Relaxed surfaces of SmIrSb (Pnma)

Miller indices refer to the conventional cell with roughly a = 7.3 Å, b = 4.5 Å, c = 7.9 Å. A slab's termination, or an adsorbate's site, needn't be the most stable one. Unless it was free, the lattice is the bulk crystal's, which may come from another functional.

A (101) slab (8 Ir, 8 Sb and 8 Sm atoms), relaxed in RPBE:
24
Lattice="4.5875 0 0 0 10.9178 0 0 0 24.3744" pbc="T T F"
Sb 3.441 2.305 7.898
Sm 1.147 4.482 7.939
Sm 3.441 9.893 7.97
Sb 3.441 6.582 8.225
Ir 1.147 7.893 8.377
Ir 1.147 1.391 8.892
Ir 3.441 4.504 10.086
Sb 1.147 9.881 10.067
Sb 1.147 3.339 10.932
Sm 1.147 6.66 11.018
Sm 3.441 1.12 11.059
Ir 3.441 9.089 11.196
Ir 1.147 1.829 13.178
Sm 1.147 9.798 13.316
Sm 3.441 4.258 13.356
Sb 3.441 7.579 13.442
Sb 3.441 1.037 14.307
Ir 1.147 6.414 14.289
Ir 3.441 9.526 15.482
Ir 3.441 3.025 15.997
Sb 1.147 4.336 16.15
Sm 1.147 1.025 16.404
Sm 3.441 6.436 16.435
Sb 1.147 8.612 16.476

A (101) slab with H added as an adsorbate (1 H, 16 Ir, 16 Sb and 16 Sm atoms), relaxed in RPBE with the first 26 atoms held:
49
Lattice="9.1749 0 0 0 10.9178 0 0 0 24.3744" pbc="T T F"
Sb 3.441 2.305 6.648
Sb 8.028 2.305 6.648
Sm 1.147 4.482 6.689
Sm 5.734 4.482 6.689
Sm 3.441 9.893 6.72
Sm 8.028 9.893 6.72
Sb 3.441 6.582 6.975
Sb 8.028 6.582 6.975
Ir 1.147 7.893 7.127
Ir 5.734 7.893 7.127
Ir 1.147 1.391 7.642
Ir 5.734 1.391 7.642
Ir 3.441 4.504 8.836
Ir 8.028 4.504 8.836
Sb 1.147 9.881 8.817
Sb 5.734 9.881 8.817
Sb 1.147 3.339 9.682
Sb 5.734 3.339 9.682
Sm 3.441 1.12 9.809
Sm 8.028 1.12 9.809
Sm 1.147 6.66 9.768
Sm 5.734 6.66 9.768
Ir 3.441 9.089 9.946
Ir 8.028 9.089 9.946
Sm 3.441 4.258 12.106
Sm 8.028 4.258 12.106
Ir 1.158 1.886 11.997
Ir 5.723 1.886 11.997
Sm 1.167 9.81 12.083
Sm 5.714 9.81 12.083
Sb 3.441 7.565 12.175
Sb 8.028 7.574 12.18
Sb 8.028 0.985 13.053
Sb 3.441 1.085 13.122
Ir 1.158 6.41 13.053
Ir 5.723 6.41 13.053
Ir 3.441 9.527 14.204
Ir 8.028 9.479 14.23
Ir 8.028 2.98 14.73
Sb 1.176 4.23 14.735
Sb 5.705 4.23 14.735
Ir 3.441 2.877 15.095
Sm 1.129 0.954 15.236
Sm 5.752 0.954 15.236
Sm 3.441 6.357 15.162
Sm 8.028 6.374 15.153
Sb 1.159 8.552 15.213
Sb 5.722 8.552 15.213
H 3.441 1.683 16.273

A (101) slab with H added as an adsorbate (1 H, 16 Ir, 16 Sb and 16 Sm atoms), relaxed in RPBE with the first 26 atoms held:
49
Lattice="9.1749 0 0 0 10.9178 0 0 0 24.3744" pbc="T T F"
Sb 3.441 2.305 6.648
Sb 8.028 2.305 6.648
Sm 1.147 4.482 6.689
Sm 5.734 4.482 6.689
Sm 3.441 9.893 6.72
Sm 8.028 9.893 6.72
Sb 3.441 6.582 6.975
Sb 8.028 6.582 6.975
Ir 1.147 7.893 7.127
Ir 5.734 7.893 7.127
Ir 1.147 1.391 7.642
Ir 5.734 1.391 7.642
Ir 3.441 4.504 8.836
Ir 8.028 4.504 8.836
Sb 1.147 9.881 8.817
Sb 5.734 9.881 8.817
Sb 1.147 3.339 9.682
Sb 5.734 3.339 9.682
Sm 3.441 1.12 9.809
Sm 8.028 1.12 9.809
Sm 1.147 6.66 9.768
Sm 5.734 6.66 9.768
Ir 3.441 9.089 9.946
Ir 8.028 9.089 9.946
Sm 3.441 4.258 12.106
Sm 8.028 4.258 12.106
Ir 1.132 1.811 11.915
Ir 5.749 1.811 11.915
Sm 1.146 9.78 12.068
Sm 5.736 9.78 12.068
Sb 3.441 7.614 12.238
Sb 8.028 7.558 12.186
Sb 3.441 1.047 13.011
Sb 8.028 1.021 13.068
Ir 1.122 6.39 13.058
Ir 5.759 6.39 13.058
Ir 8.028 9.504 14.198
Ir 3.441 9.616 14.393
Ir 3.441 3.021 14.715
Ir 8.028 2.986 14.765
Sb 1.147 4.306 14.905
Sb 5.734 4.306 14.905
Sm 1.193 0.969 15.143
Sm 5.688 0.969 15.143
Sm 3.441 6.423 15.185
Sm 8.028 6.371 15.199
Sb 1.107 8.524 15.195
Sb 5.774 8.524 15.195
H 3.441 10.563 15.752

A (101) slab with CH3 added as an adsorbate (1 C, 3 H, 16 Ir, 16 Sb and 16 Sm atoms), relaxed in RPBE with the first 26 atoms held:
52
Lattice="9.1749 0 0 0 10.9178 0 0 0 24.3744" pbc="T T F"
Sb 3.441 2.305 6.648
Sb 8.028 2.305 6.648
Sm 1.147 4.482 6.689
Sm 5.734 4.482 6.689
Sm 3.441 9.893 6.72
Sm 8.028 9.893 6.72
Sb 3.441 6.582 6.975
Sb 8.028 6.582 6.975
Ir 1.147 7.893 7.127
Ir 5.734 7.893 7.127
Ir 1.147 1.391 7.642
Ir 5.734 1.391 7.642
Ir 3.441 4.504 8.836
Ir 8.028 4.504 8.836
Sb 1.147 9.881 8.817
Sb 5.734 9.881 8.817
Sb 1.147 3.339 9.682
Sb 5.734 3.339 9.682
Sm 3.441 1.12 9.809
Sm 8.028 1.12 9.809
Sm 1.147 6.66 9.768
Sm 5.734 6.66 9.768
Ir 3.441 9.089 9.946
Ir 8.028 9.089 9.946
Sm 3.441 4.258 12.106
Sm 8.028 4.258 12.106
Ir 1.176 2.013 12.109
Ir 5.704 2.011 12.108
Sm 1.183 9.815 12.107
Sm 5.699 9.815 12.107
Sb 3.441 7.55 12.175
Sb 8.029 7.581 12.186
Sb 8.028 0.985 13.051
Ir 1.151 6.429 13.125
Ir 5.73 6.43 13.124
Sb 3.441 1.095 13.193
Ir 3.44 9.518 14.213
Ir 8.028 9.486 14.246
Sb 1.203 4.061 14.471
Sb 5.68 4.063 14.473
Ir 8.028 2.914 14.813
Sm 8.027 6.298 15.122
Sm 3.441 6.288 15.154
Sb 1.158 8.506 15.221
Sb 5.722 8.507 15.222
Sm 1.1 0.905 15.316
Sm 5.783 0.904 15.317
Ir 3.444 2.843 15.251
C 3.436 1.642 17.046
H 4.246 0.892 17.264
H 2.551 1.003 17.322
H 3.501 2.361 17.879

A (101) slab with CH3 added as an adsorbate (1 C, 3 H, 16 Ir, 16 Sb and 16 Sm atoms), relaxed in RPBE with the first 26 atoms held:
52
Lattice="9.1749 0 0 0 10.9178 0 0 0 24.3744" pbc="T T F"
Sb 3.441 2.305 6.648
Sb 8.028 2.305 6.648
Sm 1.147 4.482 6.689
Sm 5.734 4.482 6.689
Sm 3.441 9.893 6.72
Sm 8.028 9.893 6.72
Sb 3.441 6.582 6.975
Sb 8.028 6.582 6.975
Ir 1.147 7.893 7.127
Ir 5.734 7.893 7.127
Ir 1.147 1.391 7.642
Ir 5.734 1.391 7.642
Ir 3.441 4.504 8.836
Ir 8.028 4.504 8.836
Sb 1.147 9.881 8.817
Sb 5.734 9.881 8.817
Sb 1.147 3.339 9.682
Sb 5.734 3.339 9.682
Sm 3.441 1.12 9.809
Sm 8.028 1.12 9.809
Sm 1.147 6.66 9.768
Sm 5.734 6.66 9.768
Ir 3.441 9.089 9.946
Ir 8.028 9.089 9.946
Sm 3.441 4.258 12.106
Sm 8.028 4.258 12.106
Ir 1.174 2.036 12.121
Ir 5.709 2.031 12.119
Sm 1.181 9.817 12.114
Sm 5.702 9.816 12.114
Sb 3.441 7.548 12.177
Sb 8.029 7.582 12.187
Sb 8.029 0.996 13.066
Ir 1.144 6.436 13.138
Ir 5.738 6.438 13.137
Sb 3.441 1.098 13.195
Ir 3.44 9.517 14.215
Ir 8.029 9.494 14.254
Sb 1.192 4.035 14.419
Sb 5.693 4.038 14.417
Ir 8.029 2.882 14.872
Sm 8.027 6.289 15.122
Ir 3.45 2.902 15.228
Sm 3.443 6.268 15.153
Sb 1.159 8.496 15.22
Sb 5.723 8.501 15.222
Sm 1.106 0.898 15.337
Sm 5.78 0.902 15.335
H 3.389 0.487 16.834
C 3.359 1.597 16.971
H 2.461 1.798 17.598
H 4.179 1.829 17.682

A (101) slab with CH3 added as an adsorbate (1 C, 3 H, 16 Ir, 16 Sb and 16 Sm atoms), relaxed in RPBE with the first 26 atoms held:
52
Lattice="9.1749 0 0 0 10.9178 0 0 0 24.3744" pbc="T T F"
Sb 3.441 2.305 6.648
Sb 8.028 2.305 6.648
Sm 1.147 4.482 6.689
Sm 5.734 4.482 6.689
Sm 3.441 9.893 6.72
Sm 8.028 9.893 6.72
Sb 3.441 6.582 6.975
Sb 8.028 6.582 6.975
Ir 1.147 7.893 7.127
Ir 5.734 7.893 7.127
Ir 1.147 1.391 7.642
Ir 5.734 1.391 7.642
Ir 3.441 4.504 8.836
Ir 8.028 4.504 8.836
Sb 1.147 9.881 8.817
Sb 5.734 9.881 8.817
Sb 1.147 3.339 9.682
Sb 5.734 3.339 9.682
Sm 3.441 1.12 9.809
Sm 8.028 1.12 9.809
Sm 1.147 6.66 9.768
Sm 5.734 6.66 9.768
Ir 3.441 9.089 9.946
Ir 8.028 9.089 9.946
Sm 3.441 4.258 12.106
Sm 8.028 4.258 12.106
Ir 1.159 2.045 12.101
Ir 5.722 2.044 12.101
Sm 1.1 9.827 12.129
Sm 5.782 9.827 12.129
Sb 8.028 7.548 12.21
Sb 3.441 7.584 12.205
Sb 3.441 1.013 13.094
Sb 8.028 1.152 13.222
Ir 1.15 6.431 13.204
Ir 5.732 6.431 13.203
Sb 1.148 3.974 14.321
Sb 5.733 3.974 14.32
Ir 3.441 9.516 14.277
Ir 8.028 9.553 14.276
Ir 3.441 2.897 14.94
Sm 3.441 6.275 15.15
Sm 8.028 6.245 15.212
Sb 1.139 8.498 15.242
Sb 5.742 8.498 15.242
Sm 1.157 0.88 15.307
Sm 5.724 0.88 15.307
Ir 8.028 3.042 15.294
C 8.027 4.222 17.099
H 7.125 4.849 17.292
H 8.929 4.849 17.293
H 8.027 3.502 17.931

A (101) slab (16 Ir, 16 Sb and 16 Sm atoms), relaxed in RPBE with the first 26 atoms held:
48
Lattice="9.1749 0 0 0 10.9178 0 0 0 24.3744" pbc="T T F"
Sb 3.441 2.305 6.648
Sb 8.028 2.305 6.648
Sm 1.147 4.482 6.689
Sm 5.734 4.482 6.689
Sm 3.441 9.893 6.72
Sm 8.028 9.893 6.72
Sb 3.441 6.582 6.975
Sb 8.028 6.582 6.975
Ir 1.147 7.893 7.127
Ir 5.734 7.893 7.127
Ir 1.147 1.391 7.642
Ir 5.734 1.391 7.642
Ir 3.441 4.504 8.836
Ir 8.028 4.504 8.836
Sb 1.147 9.881 8.817
Sb 5.734 9.881 8.817
Sb 1.147 3.339 9.682
Sb 5.734 3.339 9.682
Sm 3.441 1.12 9.809
Sm 8.028 1.12 9.809
Sm 1.147 6.66 9.768
Sm 5.734 6.66 9.768
Ir 3.441 9.089 9.946
Ir 8.028 9.089 9.946
Sm 3.441 4.258 12.106
Sm 8.028 4.258 12.106
Ir 1.147 1.827 11.928
Ir 5.734 1.827 11.928
Sm 1.147 9.792 12.073
Sm 5.734 9.792 12.072
Sb 3.441 7.574 12.191
Sb 8.028 7.575 12.192
Ir 1.147 6.399 13.032
Ir 5.734 6.399 13.033
Sb 3.44 1.028 13.055
Sb 8.028 1.028 13.055
Ir 3.441 9.519 14.226
Ir 8.028 9.519 14.226
Ir 3.441 3.014 14.748
Ir 8.028 3.014 14.749
Sb 1.147 4.335 14.905
Sb 5.734 4.336 14.906
Sm 1.147 1.019 15.155
Sm 5.734 1.018 15.154
Sm 3.44 6.433 15.187
Sm 8.028 6.432 15.187
Sb 1.147 8.605 15.233
Sb 5.734 8.604 15.231
